Relaxed structures from a DFT study of an adlayer of EtCp on Al-terminated RuAl(100)

They can include metastable forms and reference structures, such as a clean host or a free molecule. Learned potentials proposed many of the starting structures, and made any amorphous part.

A slab (Al48C7H9Ru36), relaxed in rev-vdW-DF2 with the first 48 atoms held:
100
Lattice="10.7907 0 0 -4.1503 9.9606 0 0 0 30" pbc="T T F"
Al 0 0 6
Al 4.15 0.83 6
Al 8.3 1.66 6
Al 1.66 2.49 6
Al 5.81 3.32 6
Al -0.83 4.15 6
Al 3.32 4.98 6
Al 7.471 5.81 6
Al 0.83 6.64 6
Al 4.98 7.471 6
Al -1.66 8.3 6
Al 2.49 9.131 6
Ru 2.075 0.415 7.496
Ru 6.225 1.245 7.496
Ru -0.415 2.075 7.496
Ru 3.735 2.905 7.496
Ru 7.886 3.735 7.496
Ru 1.245 4.565 7.496
Ru 5.395 5.395 7.496
Ru -1.245 6.225 7.496
Ru 2.905 7.056 7.496
Ru 7.055 7.886 7.496
Ru 0.415 8.716 7.496
Ru 4.565 9.546 7.496
Al 0 0 8.993
Al 4.15 0.83 8.993
Al 8.3 1.66 8.993
Al 1.66 2.49 8.993
Al 5.81 3.32 8.993
Al -0.83 4.15 8.993
Al 3.32 4.98 8.993
Al 7.471 5.81 8.993
Al 0.83 6.64 8.993
Al 4.98 7.471 8.993
Al -1.66 8.3 8.993
Al 2.49 9.131 8.993
Ru 2.075 0.415 10.489
Ru 6.225 1.245 10.489
Ru -0.415 2.075 10.489
Ru 3.735 2.905 10.489
Ru 7.886 3.735 10.489
Ru 1.245 4.565 10.489
Ru 5.395 5.395 10.489
Ru -1.245 6.225 10.489
Ru 2.905 7.056 10.489
Ru 7.055 7.886 10.489
Ru 0.415 8.716 10.489
Ru 4.565 9.546 10.489
Al 4.148 0.828 11.984
Al 8.287 1.688 11.982
Al 1.661 2.481 11.97
Al 5.813 3.325 11.987
Al -0.838 4.143 11.972
Al 3.329 4.985 11.971
Al 7.469 5.801 11.983
Al 0.833 6.648 11.97
Al 4.989 7.451 11.983
Al -1.655 8.303 11.979
Al 2.462 9.132 11.976
Al -4.128 9.959 11.983
Ru 4.559 9.554 13.409
Ru -0.425 2.046 13.51
Ru 3.728 2.912 13.523
Ru 1.247 4.565 13.505
Ru -1.235 6.216 13.524
Ru 2.922 7.075 13.519
Ru 7.043 7.898 13.519
Ru 0.424 8.716 13.546
Ru 2.052 0.409 13.554
Ru 6.246 1.232 13.556
Ru 7.89 3.714 13.561
Ru 5.39 5.424 13.559
Al 4.148 0.835 14.782
Al 1.633 2.486 14.79
Al 5.808 3.322 14.792
Al -0.818 4.117 14.787
Al 3.315 5.002 14.795
Al 7.472 5.826 14.792
Al 0.856 6.643 14.787
Al -1.678 8.291 14.793
Al 2.546 9.127 14.903
Al 8.342 1.6 14.988
Al 4.979 7.555 14.982
Al 6.582 9.943 15.016
C 5.675 9.776 16.849
C 4.894 8.418 16.872
C 8.711 0.895 16.958
H 5.986 1.697 17.21
C 3.491 8.792 17.216
C 7.496 0.199 17.376
H 8.961 1.794 17.544
H 2.74 8.063 17.534
H 0.574 9.448 17.451
H 5.314 7.684 17.583
H 6.368 9.843 17.708
C 6.305 0.919 17.934
C 5.11 0.049 18.319
H 4.289 0.665 18.711
H 6.657 1.485 18.817
H 1.232 9.276 19.093

A slab (Al48C7H9Ru36), relaxed in rev-vdW-DF2 with the first 48 atoms held:
100
Lattice="10.7907 0 0 -4.1503 9.9606 0 0 0 30" pbc="T T F"
Al 0 0 6
Al 4.15 0.83 6
Al 8.3 1.66 6
Al 1.66 2.49 6
Al 5.81 3.32 6
Al -0.83 4.15 6
Al 3.32 4.98 6
Al 7.471 5.81 6
Al 0.83 6.64 6
Al 4.98 7.471 6
Al -1.66 8.3 6
Al 2.49 9.131 6
Ru 2.075 0.415 7.496
Ru 6.225 1.245 7.496
Ru -0.415 2.075 7.496
Ru 3.735 2.905 7.496
Ru 7.886 3.735 7.496
Ru 1.245 4.565 7.496
Ru 5.395 5.395 7.496
Ru -1.245 6.225 7.496
Ru 2.905 7.056 7.496
Ru 7.055 7.886 7.496
Ru 0.415 8.716 7.496
Ru 4.565 9.546 7.496
Al 0 0 8.993
Al 4.15 0.83 8.993
Al 8.3 1.66 8.993
Al 1.66 2.49 8.993
Al 5.81 3.32 8.993
Al -0.83 4.15 8.993
Al 3.32 4.98 8.993
Al 7.471 5.81 8.993
Al 0.83 6.64 8.993
Al 4.98 7.471 8.993
Al -1.66 8.3 8.993
Al 2.49 9.131 8.993
Ru 2.075 0.415 10.489
Ru 6.225 1.245 10.489
Ru -0.415 2.075 10.489
Ru 3.735 2.905 10.489
Ru 7.886 3.735 10.489
Ru 1.245 4.565 10.489
Ru 5.395 5.395 10.489
Ru -1.245 6.225 10.489
Ru 2.905 7.056 10.489
Ru 7.055 7.886 10.489
Ru 0.415 8.716 10.489
Ru 4.565 9.546 10.489
Al 0.004 0 11.967
Al 4.152 0.826 11.977
Al 8.298 1.677 11.978
Al 1.654 2.485 11.97
Al 5.815 3.32 11.977
Al -0.839 4.146 11.973
Al 3.322 4.987 11.969
Al 7.472 5.798 11.976
Al 0.83 6.65 11.973
Al 4.982 7.467 11.966
Al -1.648 8.304 11.977
Al 2.474 9.127 11.978
Ru 2.067 0.413 13.536
Ru 6.242 1.235 13.529
Ru -0.429 2.071 13.535
Ru 3.724 2.912 13.521
Ru 1.244 4.567 13.514
Ru 5.394 5.404 13.534
Ru -1.241 6.223 13.525
Ru 2.904 7.067 13.533
Ru 7.061 7.882 13.531
Ru 4.544 9.561 13.473
Ru 7.89 3.712 13.569
Ru 0.438 8.72 13.57
Al 4.158 0.842 14.776
Al 1.645 2.489 14.793
Al 5.802 3.309 14.777
Al -0.823 4.144 14.8
Al 3.316 4.994 14.793
Al 7.473 5.804 14.798
Al 0.838 6.636 14.801
Al 4.973 7.515 14.779
Al -1.654 8.3 14.799
Al 6.596 9.95 14.781
Al 8.309 1.606 14.941
Al 2.545 9.142 14.926
H 4.969 0.887 17.288
C 8.409 1.172 17.309
H 5.898 2.4 17.273
C 3.058 9.171 17.347
C 9.335 0.072 17.401
C 7.095 0.625 17.394
C 4.458 8.846 17.418
H 10.421 0.167 17.485
H 8.65 2.213 17.539
H 4.871 7.839 17.511
H 2.241 8.479 17.562
C 5.856 1.389 17.724
C 5.652 1.527 19.24
H 4.735 2.094 19.457
H 5.569 0.538 19.714
H 6.501 2.052 19.701

A slab (Al48C7H9Ru36), relaxed in rev-vdW-DF2 with the first 48 atoms held:
100
Lattice="10.7907 0 0 -4.1503 9.9606 0 0 0 30" pbc="T T F"
Al 0 0 6
Al 4.15 0.83 6
Al 8.3 1.66 6
Al 1.66 2.49 6
Al 5.81 3.32 6
Al -0.83 4.15 6
Al 3.32 4.98 6
Al 7.471 5.81 6
Al 0.83 6.64 6
Al 4.98 7.471 6
Al -1.66 8.3 6
Al 2.49 9.131 6
Ru 2.075 0.415 7.496
Ru 6.225 1.245 7.496
Ru -0.415 2.075 7.496
Ru 3.735 2.905 7.496
Ru 7.886 3.735 7.496
Ru 1.245 4.565 7.496
Ru 5.395 5.395 7.496
Ru -1.245 6.225 7.496
Ru 2.905 7.056 7.496
Ru 7.055 7.886 7.496
Ru 0.415 8.716 7.496
Ru 4.565 9.546 7.496
Al 0 0 8.993
Al 4.15 0.83 8.993
Al 8.3 1.66 8.993
Al 1.66 2.49 8.993
Al 5.81 3.32 8.993
Al -0.83 4.15 8.993
Al 3.32 4.98 8.993
Al 7.471 5.81 8.993
Al 0.83 6.64 8.993
Al 4.98 7.471 8.993
Al -1.66 8.3 8.993
Al 2.49 9.131 8.993
Ru 2.075 0.415 10.489
Ru 6.225 1.245 10.489
Ru -0.415 2.075 10.489
Ru 3.735 2.905 10.489
Ru 7.886 3.735 10.489
Ru 1.245 4.565 10.489
Ru 5.395 5.395 10.489
Ru -1.245 6.225 10.489
Ru 2.905 7.056 10.489
Ru 7.055 7.886 10.489
Ru 0.415 8.716 10.489
Ru 4.565 9.546 10.489
Al 4.152 0.836 11.986
Al 8.293 1.653 11.972
Al 1.669 2.494 11.971
Al 5.809 3.312 11.983
Al -0.827 4.159 11.97
Al 3.33 4.96 11.982
Al 7.476 5.814 11.98
Al 0.801 6.641 11.976
Al 5.004 7.469 11.983
Al -1.664 8.298 11.985
Al 2.478 9.158 11.981
Al 6.642 9.951 11.971
Ru 2.899 7.063 13.407
Ru 2.067 0.421 13.524
Ru -0.413 2.075 13.504
Ru 7.896 3.727 13.524
Ru 1.262 4.585 13.518
Ru 5.383 5.409 13.52
Ru 0.435 8.703 13.55
Ru 4.556 9.518 13.511
Ru 6.229 1.226 13.559
Ru 3.73 2.934 13.559
Ru -1.235 6.227 13.551
Ru 7.032 7.88 13.557
Al 4.148 0.831 14.791
Al 8.312 1.627 14.786
Al 1.655 2.512 14.794
Al 5.812 3.336 14.792
Al -0.803 4.151 14.787
Al 7.453 5.802 14.795
Al -1.659 8.305 14.788
Al 6.614 9.957 14.79
Al 0.888 6.638 14.904
Al 3.319 5.064 14.983
Al 4.917 7.453 15.017
Al 2.528 9.071 14.978
C 3.222 5.927 16.871
C 4.006 7.286 16.853
C 2.898 8.367 16.96
C 1.812 6.311 17.185
C 1.674 7.681 17.347
H 0.233 9.268 17.3
H 1.044 5.597 17.501
H 3.146 9.276 17.529
H 3.628 5.199 17.595
H 4.701 7.35 17.71
H -0.414 7.706 17.838
C 0.466 8.37 17.905
C 0.684 8.796 19.365
H 1.534 9.488 19.451
H -0.21 9.302 19.758
H 0.894 7.923 20

A slab (Al48C7H9Ru36), relaxed in rev-vdW-DF2 with the first 48 atoms held:
100
Lattice="10.7907 0 0 -4.1503 9.9606 0 0 0 30" pbc="T T F"
Al 0 0 6
Al 4.15 0.83 6
Al 8.3 1.66 6
Al 1.66 2.49 6
Al 5.81 3.32 6
Al -0.83 4.15 6
Al 3.32 4.98 6
Al 7.471 5.81 6
Al 0.83 6.64 6
Al 4.98 7.471 6
Al -1.66 8.3 6
Al 2.49 9.131 6
Ru 2.075 0.415 7.496
Ru 6.225 1.245 7.496
Ru -0.415 2.075 7.496
Ru 3.735 2.905 7.496
Ru 7.886 3.735 7.496
Ru 1.245 4.565 7.496
Ru 5.395 5.395 7.496
Ru -1.245 6.225 7.496
Ru 2.905 7.056 7.496
Ru 7.055 7.886 7.496
Ru 0.415 8.716 7.496
Ru 4.565 9.546 7.496
Al 0 0 8.993
Al 4.15 0.83 8.993
Al 8.3 1.66 8.993
Al 1.66 2.49 8.993
Al 5.81 3.32 8.993
Al -0.83 4.15 8.993
Al 3.32 4.98 8.993
Al 7.471 5.81 8.993
Al 0.83 6.64 8.993
Al 4.98 7.471 8.993
Al -1.66 8.3 8.993
Al 2.49 9.131 8.993
Ru 2.075 0.415 10.489
Ru 6.225 1.245 10.489
Ru -0.415 2.075 10.489
Ru 3.735 2.905 10.489
Ru 7.886 3.735 10.489
Ru 1.245 4.565 10.489
Ru 5.395 5.395 10.489
Ru -1.245 6.225 10.489
Ru 2.905 7.056 10.489
Ru 7.055 7.886 10.489
Ru 0.415 8.716 10.489
Ru 4.565 9.546 10.489
Al -0.001 0.006 11.967
Al 4.153 0.82 11.973
Al 8.302 1.668 11.973
Al 1.661 2.492 11.965
Al 5.822 3.325 11.976
Al -0.84 4.148 11.978
Al 3.322 4.98 11.971
Al 7.47 5.805 11.977
Al 0.83 6.649 11.982
Al 4.973 7.465 11.971
Al -1.656 8.299 11.972
Al 2.484 9.126 11.973
Ru 2.073 0.416 13.517
Ru 6.23 1.243 13.523
Ru -0.417 2.085 13.538
Ru 3.744 2.901 13.531
Ru 1.23 4.58 13.497
Ru 5.386 5.392 13.54
Ru -1.231 6.222 13.519
Ru 2.889 7.05 13.535
Ru 7.044 7.89 13.52
Ru 4.565 9.547 13.519
Ru 7.91 3.74 13.569
Ru 0.418 8.689 13.558
Al 0.002 0.01 14.792
Al 4.151 0.815 14.785
Al 8.304 1.655 14.804
Al 1.658 2.516 14.763
Al 5.819 3.318 14.797
Al 3.277 4.971 14.802
Al 7.48 5.824 14.78
Al 4.959 7.467 14.793
Al -1.667 8.292 14.782
Al 2.495 9.123 14.796
Al -0.775 4.17 14.901
Al 0.838 6.596 14.972
H 2.054 2.121 17.113
C 0.796 6.293 17.183
C -0.415 5.524 17.291
H -1.423 5.934 17.258
H 0.837 7.358 17.428
C -0.077 4.181 17.505
C 1.873 5.369 17.484
H 4.127 3.483 17.568
H 2.919 5.662 17.605
H -0.781 3.366 17.685
C 1.352 4.092 17.661
C 2.09 2.827 17.98
C 3.548 3.015 18.382
H 4.021 2.048 18.61
H 1.544 2.286 18.774
H 3.632 3.658 19.271

A slab (Al48C7H9Ru36), relaxed in rev-vdW-DF2 with the first 48 atoms held:
100
Lattice="10.7907 0 0 -4.1503 9.9606 0 0 0 30" pbc="T T F"
Al 0 0 6
Al 4.15 0.83 6
Al 8.3 1.66 6
Al 1.66 2.49 6
Al 5.81 3.32 6
Al -0.83 4.15 6
Al 3.32 4.98 6
Al 7.471 5.81 6
Al 0.83 6.64 6
Al 4.98 7.471 6
Al -1.66 8.3 6
Al 2.49 9.131 6
Ru 2.075 0.415 7.496
Ru 6.225 1.245 7.496
Ru -0.415 2.075 7.496
Ru 3.735 2.905 7.496
Ru 7.886 3.735 7.496
Ru 1.245 4.565 7.496
Ru 5.395 5.395 7.496
Ru -1.245 6.225 7.496
Ru 2.905 7.056 7.496
Ru 7.055 7.886 7.496
Ru 0.415 8.716 7.496
Ru 4.565 9.546 7.496
Al 0 0 8.993
Al 4.15 0.83 8.993
Al 8.3 1.66 8.993
Al 1.66 2.49 8.993
Al 5.81 3.32 8.993
Al -0.83 4.15 8.993
Al 3.32 4.98 8.993
Al 7.471 5.81 8.993
Al 0.83 6.64 8.993
Al 4.98 7.471 8.993
Al -1.66 8.3 8.993
Al 2.49 9.131 8.993
Ru 2.075 0.415 10.489
Ru 6.225 1.245 10.489
Ru -0.415 2.075 10.489
Ru 3.735 2.905 10.489
Ru 7.886 3.735 10.489
Ru 1.245 4.565 10.489
Ru 5.395 5.395 10.489
Ru -1.245 6.225 10.489
Ru 2.905 7.056 10.489
Ru 7.055 7.886 10.489
Ru 0.415 8.716 10.489
Ru 4.565 9.546 10.489
Al 0.004 0.011 11.972
Al 4.151 0.822 11.981
Al 8.309 1.671 11.975
Al 1.67 2.464 11.975
Al 5.819 3.326 11.983
Al -0.858 4.147 11.98
Al 3.344 4.98 11.984
Al 7.461 5.805 11.983
Al 0.822 6.662 11.984
Al 4.978 7.46 11.972
Al -1.659 8.307 11.978
Al 2.482 9.127 11.971
Ru 1.238 4.558 13.409
Ru 2.075 0.424 13.545
Ru 6.235 1.239 13.522
Ru -0.393 2.108 13.547
Ru 3.727 2.914 13.528
Ru -1.229 6.221 13.516
Ru 2.884 7.034 13.512
Ru 7.044 7.891 13.522
Ru 4.564 9.548 13.508
Ru 7.909 3.742 13.558
Ru 5.37 5.389 13.563
Ru 0.419 8.693 13.556
Al -0.006 0.018 14.78
Al 4.154 0.836 14.788
Al 8.319 1.665 14.79
Al 5.808 3.316 14.797
Al 7.482 5.819 14.789
Al 4.945 7.467 14.789
Al -1.661 8.282 14.792
Al 2.498 9.102 14.79
Al 1.669 2.546 14.904
Al -0.771 4.196 14.987
Al 3.238 4.975 14.983
Al 0.843 6.581 15.014
C 1.014 5.673 16.847
C 2.373 4.89 16.871
C -0.067 4.561 16.957
H 9.921 1.831 17.211
C 1.995 3.487 17.214
C 0.626 3.345 17.375
H 1.338 0.573 17.471
H 2.722 2.734 17.532
H -0.966 4.812 17.543
H 3.104 5.307 17.586
H 0.949 6.368 17.705
C -0.095 2.156 17.937
C 0.774 0.966 18.334
H 0.158 0.147 18.733
H -0.667 2.513 18.814
H 1.506 1.246 19.107

A slab (Al48C14H18Ru36), relaxed in rev-vdW-DF2 with the first 48 atoms held:
116
Lattice="10.7907 0 0 -4.1503 9.9606 0 0 0 30" pbc="T T F"
Al 0 0 6
Al 4.15 0.83 6
Al 8.3 1.66 6
Al 1.66 2.49 6
Al 5.81 3.32 6
Al -0.83 4.15 6
Al 3.32 4.98 6
Al 7.471 5.81 6
Al 0.83 6.64 6
Al 4.98 7.471 6
Al -1.66 8.3 6
Al 2.49 9.131 6
Ru 2.075 0.415 7.496
Ru 6.225 1.245 7.496
Ru -0.415 2.075 7.496
Ru 3.735 2.905 7.496
Ru 7.886 3.735 7.496
Ru 1.245 4.565 7.496
Ru 5.395 5.395 7.496
Ru -1.245 6.225 7.496
Ru 2.905 7.056 7.496
Ru 7.055 7.886 7.496
Ru 0.415 8.716 7.496
Ru 4.565 9.546 7.496
Al 0 0 8.993
Al 4.15 0.83 8.993
Al 8.3 1.66 8.993
Al 1.66 2.49 8.993
Al 5.81 3.32 8.993
Al -0.83 4.15 8.993
Al 3.32 4.98 8.993
Al 7.471 5.81 8.993
Al 0.83 6.64 8.993
Al 4.98 7.471 8.993
Al -1.66 8.3 8.993
Al 2.49 9.131 8.993
Ru 2.075 0.415 10.489
Ru 6.225 1.245 10.489
Ru -0.415 2.075 10.489
Ru 3.735 2.905 10.489
Ru 7.886 3.735 10.489
Ru 1.245 4.565 10.489
Ru 5.395 5.395 10.489
Ru -1.245 6.225 10.489
Ru 2.905 7.056 10.489
Ru 7.055 7.886 10.489
Ru 0.415 8.716 10.489
Ru 4.565 9.546 10.489
Al -0.01 0.032 11.977
Al 4.16 0.798 11.977
Al 8.306 1.668 11.998
Al 1.636 2.483 11.982
Al 5.846 3.319 11.98
Al -0.842 4.132 11.986
Al 3.315 5.008 11.982
Al 7.476 5.782 11.982
Al 0.842 6.659 11.986
Al 4.945 7.471 11.98
Al -1.636 8.308 11.982
Al 2.485 9.123 11.998
Ru 3.746 2.906 13.397
Ru 7.045 7.885 13.397
Ru 2.075 0.415 13.509
Ru 6.198 1.263 13.547
Ru 1.264 4.559 13.497
Ru 5.395 5.395 13.486
Ru -1.265 6.232 13.497
Ru 4.593 9.528 13.548
Ru -0.38 2.07 13.579
Ru 7.855 3.757 13.584
Ru 2.936 7.033 13.584
Ru 0.38 8.721 13.579
Al 8.298 1.66 14.777
Al -0.819 4.174 14.78
Al 0.818 6.617 14.781
Al 2.493 9.131 14.777
Al 4.101 0.877 14.894
Al -4.101 9.913 14.895
Al 1.739 2.511 14.959
Al 5.734 3.361 14.976
Al 3.348 4.93 14.987
Al 7.443 5.861 14.987
Al 5.056 7.429 14.976
Al -1.739 8.28 14.96
C 3.506 4.044 16.838
C 7.284 6.747 16.838
C 2.547 2.812 16.86
C -2.55 7.982 16.859
C 4.923 3.433 16.966
C 5.866 7.356 16.966
H 6.675 1.165 17.22
C 3.424 1.657 17.2
C -3.431 9.136 17.198
H 4.109 9.619 17.22
C 4.742 2.046 17.371
C 6.043 8.743 17.372
H 1.092 0.151 17.514
H 3.049 0.681 17.515
H 9.867 1.623 17.488
H 5.665 4.015 17.536
H 5.125 6.772 17.534
H 0.91 9.165 17.488
H 1.7 2.925 17.56
H -1.705 7.871 17.563
H 3.291 4.735 17.674
H 7.501 6.058 17.674
C 5.835 1.199 17.943
C 4.948 9.587 17.944
C 9.5 1.042 18.352
C 1.279 9.745 18.351
H 8.648 1.586 18.782
H 6.238 1.742 18.819
H 4.546 9.043 18.819
H 2.13 9.198 18.781
H 10.302 1.025 19.105
H 0.478 9.764 19.105

A slab (Al48C14H18Ru36), relaxed in rev-vdW-DF2 with the first 48 atoms held:
116
Lattice="10.7907 0 0 -4.1503 9.9606 0 0 0 30" pbc="T T F"
Al 0 0 6
Al 4.15 0.83 6
Al 8.3 1.66 6
Al 1.66 2.49 6
Al 5.81 3.32 6
Al -0.83 4.15 6
Al 3.32 4.98 6
Al 7.471 5.81 6
Al 0.83 6.64 6
Al 4.98 7.471 6
Al -1.66 8.3 6
Al 2.49 9.131 6
Ru 2.075 0.415 7.496
Ru 6.225 1.245 7.496
Ru -0.415 2.075 7.496
Ru 3.735 2.905 7.496
Ru 7.886 3.735 7.496
Ru 1.245 4.565 7.496
Ru 5.395 5.395 7.496
Ru -1.245 6.225 7.496
Ru 2.905 7.056 7.496
Ru 7.055 7.886 7.496
Ru 0.415 8.716 7.496
Ru 4.565 9.546 7.496
Al 0 0 8.993
Al 4.15 0.83 8.993
Al 8.3 1.66 8.993
Al 1.66 2.49 8.993
Al 5.81 3.32 8.993
Al -0.83 4.15 8.993
Al 3.32 4.98 8.993
Al 7.471 5.81 8.993
Al 0.83 6.64 8.993
Al 4.98 7.471 8.993
Al -1.66 8.3 8.993
Al 2.49 9.131 8.993
Ru 2.075 0.415 10.489
Ru 6.225 1.245 10.489
Ru -0.415 2.075 10.489
Ru 3.735 2.905 10.489
Ru 7.886 3.735 10.489
Ru 1.245 4.565 10.489
Ru 5.395 5.395 10.489
Ru -1.245 6.225 10.489
Ru 2.905 7.056 10.489
Ru 7.055 7.886 10.489
Ru 0.415 8.716 10.489
Ru 4.565 9.546 10.489
Al 10.781 0.02 11.972
Al 4.163 0.811 11.971
Al 8.305 1.671 11.99
Al 1.642 2.492 11.969
Al 5.834 3.317 11.978
Al -0.838 4.139 11.994
Al 3.31 4.998 11.975
Al 7.482 5.791 11.969
Al 0.839 6.652 11.989
Al 4.96 7.473 11.969
Al -1.637 8.298 11.975
Al 2.481 9.122 11.995
Ru 7.068 7.898 13.449
Ru 2.074 0.403 13.494
Ru 6.22 1.26 13.544
Ru 3.749 2.916 13.456
Ru 1.259 4.566 13.533
Ru 5.392 5.387 13.491
Ru -1.247 6.238 13.527
Ru 4.577 9.546 13.532
Ru -0.404 2.057 13.58
Ru 7.861 3.74 13.59
Ru 2.918 7.031 13.584
Ru 0.387 8.716 13.584
Al 4.119 0.876 14.79
Al 8.296 1.651 14.814
Al 1.714 2.478 14.773
Al -0.824 4.165 14.797
Al 7.442 5.863 14.784
Al 0.821 6.628 14.819
Al 5.04 7.46 14.778
Al 2.493 9.133 14.786
Al 5.742 3.34 14.934
Al 3.36 4.914 14.905
Al -1.731 8.303 14.935
Al -4.115 9.901 14.88
C -2.227 8.45 17.135
H 6.725 1.345 17.238
C 5.2 3.768 17.21
C 3.93 4.481 17.152
H 1.022 0.556 17.332
H 3.835 5.565 17.265
C -3.284 9.439 17.265
H 6.165 4.26 17.363
C -2.834 7.187 17.44
H -1.181 8.674 17.361
C 2.921 3.548 17.495
H -2.298 6.239 17.51
H 0.812 9.537 17.478
H 9.103 0.476 17.562
C 4.926 2.435 17.632
H 1.856 3.774 17.572
C 6.31 8.781 17.604
C 3.521 2.294 17.732
C 6.59 7.383 17.67
H 4.164 8.86 17.68
H 5.866 6.609 17.927
H 2.996 1.384 18.018
C 5.962 1.429 18.039
C 5.035 9.441 18.034
C 5.417 0.042 18.369
H 2.067 9.334 18.716
H 6.502 1.833 18.916
H 4.652 0.085 19.159
C 4.973 9.592 19.561
H 8.198 0.135 19.875
H 9.976 0.222 19.925
H 5.013 8.609 20.054

A slab (Al48C14H18Ru36), relaxed in rev-vdW-DF2 with the first 48 atoms held:
116
Lattice="10.7907 0 0 -4.1503 9.9606 0 0 0 30" pbc="T T F"
Al 0 0 6
Al 4.15 0.83 6
Al 8.3 1.66 6
Al 1.66 2.49 6
Al 5.81 3.32 6
Al -0.83 4.15 6
Al 3.32 4.98 6
Al 7.471 5.81 6
Al 0.83 6.64 6
Al 4.98 7.471 6
Al -1.66 8.3 6
Al 2.49 9.131 6
Ru 2.075 0.415 7.496
Ru 6.225 1.245 7.496
Ru -0.415 2.075 7.496
Ru 3.735 2.905 7.496
Ru 7.886 3.735 7.496
Ru 1.245 4.565 7.496
Ru 5.395 5.395 7.496
Ru -1.245 6.225 7.496
Ru 2.905 7.056 7.496
Ru 7.055 7.886 7.496
Ru 0.415 8.716 7.496
Ru 4.565 9.546 7.496
Al 0 0 8.993
Al 4.15 0.83 8.993
Al 8.3 1.66 8.993
Al 1.66 2.49 8.993
Al 5.81 3.32 8.993
Al -0.83 4.15 8.993
Al 3.32 4.98 8.993
Al 7.471 5.81 8.993
Al 0.83 6.64 8.993
Al 4.98 7.471 8.993
Al -1.66 8.3 8.993
Al 2.49 9.131 8.993
Ru 2.075 0.415 10.489
Ru 6.225 1.245 10.489
Ru -0.415 2.075 10.489
Ru 3.735 2.905 10.489
Ru 7.886 3.735 10.489
Ru 1.245 4.565 10.489
Ru 5.395 5.395 10.489
Ru -1.245 6.225 10.489
Ru 2.905 7.056 10.489
Ru 7.055 7.886 10.489
Ru 0.415 8.716 10.489
Ru 4.565 9.546 10.489
Al 4.141 0.863 11.98
Al 8.313 1.629 11.976
Al 1.666 2.502 11.999
Al 5.784 3.314 11.982
Al -0.795 4.152 11.982
Al 3.305 4.961 11.99
Al 7.467 5.837 11.982
Al 0.834 6.611 11.983
Al 4.99 7.488 11.983
Al -1.693 8.298 11.977
Al 2.517 9.136 11.981
Al 6.636 9.953 11.996
Ru 7.895 3.736 13.398
Ru 0.412 8.722 13.395
Ru 2.104 0.4 13.54
Ru 6.227 1.242 13.498
Ru -0.439 2.092 13.544
Ru 5.414 5.39 13.495
Ru -1.248 6.221 13.501
Ru 2.889 7.069 13.5
Ru 3.771 2.888 13.585
Ru 1.21 4.591 13.592
Ru 7.073 7.861 13.578
Ru 4.536 9.55 13.578
Al 0.008 0.004 14.774
Al 1.663 2.49 14.786
Al 3.331 4.999 14.777
Al 4.964 7.444 14.786
Al 8.249 1.705 14.879
Al 5.885 3.339 14.947
Al -1.596 8.272 14.891
Al 4.213 0.775 14.963
Al -0.91 4.176 14.991
Al 7.498 5.757 14.993
Al 0.81 6.715 14.961
Al 2.427 9.128 14.991
C 7.655 4.871 16.845
C 1.546 8.93 16.847
C 6.656 3.677 16.866
C 0.758 7.582 16.862
C 4.6 0.05 16.963
C -1.739 4.202 16.96
H -0.114 1.79 17.198
C 7.468 2.499 17.236
C -0.651 7.962 17.166
H 2.01 1.021 17.334
C -0.778 9.336 17.329
C 8.809 2.813 17.366
H 4.84 0.97 17.517
H 7.041 1.536 17.522
H 5.776 3.828 17.514
H -1.424 7.249 17.475
H -0.995 4.74 17.57
H 1.167 6.837 17.567
H 4.804 9.922 17.581
H 7.469 5.558 17.692
H 2.26 8.985 17.689
H -2.877 9.419 17.746
C 2.176 0.078 17.887
C 9.864 1.916 17.941
C 9.363 0.553 18.417
H -0.458 2.463 18.781
H 6.023 9.931 18.875
H 8.567 0.665 19.168
C 2.365 0.398 19.379
H 3.251 1.03 19.535
H 1.491 0.934 19.777
H -1.65 9.436 19.962
